Relaxed point defects in NiFe3Al4 (P4/mmm)

Each is one defect in a periodic cell, named by the atoms that it adds and removes. Nearby atoms may have rearranged, and its site needn't be the most stable one. Unless it was free, the lattice is the bulk crystal's, which may come from another functional.

One Fe vacancy (Al32Fe23Ni8, net moment 2.1 μB), relaxed in r2SCAN:
63
Lattice="5.5921 -5.9202 5.892 5.5921 5.9202 5.892 -5.5921 5.9202 5.892" pbc="T T T"
Al 1.402 -1.417 1.494
Ni 0 0 2.946
Fe -2.796 2.96 2.96
Fe 2.796 2.96 3.01
Al 1.417 -1.414 4.374
Al 1.406 1.402 4.45
Al 4.186 1.402 4.45
Fe 2.796 -2.96 5.892
Fe 5.423 -2.96 5.892
Fe 2.796 -0.03 5.892
Fe -2.796 2.96 5.892
Fe -0.041 2.96 5.892
Fe 2.796 2.96 5.892
Fe -2.796 5.894 5.892
Al 1.406 1.402 7.334
Al 4.186 1.402 7.334
Al 1.406 4.518 7.334
Al 4.186 4.518 7.334
Al 1.417 -1.414 7.41
Al 4.175 -1.414 7.41
Al 6.994 1.417 7.386
Al -1.402 4.503 7.386
Al 1.417 7.334 7.41
Al 4.175 7.334 7.41
Fe 5.682 -2.96 8.836
Ni 0 0 8.838
Ni 5.592 0 8.838
Fe -2.796 2.96 8.824
Fe 0.089 2.96 8.84
Fe 2.796 2.96 8.774
Fe 5.503 2.96 8.84
Ni 0 5.92 8.838
Fe -2.796 5.961 8.811
Fe 2.796 0.041 8.865
Fe 2.796 5.879 8.865
Al 1.402 -1.417 10.29
Al 4.19 -1.417 10.29
Al 6.999 -1.402 10.342
Al 9.778 -1.402 10.342
Al 7.009 1.414 10.266
Al -1.417 4.507 10.266
Al 1.402 7.337 10.29
Al 4.19 7.337 10.29
Al 1.43 1.486 10.378
Al 4.162 1.486 10.378
Al 1.43 4.434 10.378
Al 4.162 4.434 10.378
Ni 0.01 0.031 11.784
Ni 5.582 0.031 11.784
Fe 8.388 0.03 11.784
Fe 5.761 2.96 11.784
Ni 0.01 5.889 11.784
Fe 2.796 5.946 11.784
Ni 5.582 5.889 11.784
Fe 0.041 8.88 11.784
Al 1.43 1.486 13.189
Al 4.162 1.486 13.189
Al 1.43 4.434 13.189
Al 4.162 4.434 13.189
Al 4.19 7.337 13.278
Fe 5.503 2.96 14.728
Fe 2.796 5.879 14.703
Al 4.175 7.334 16.158
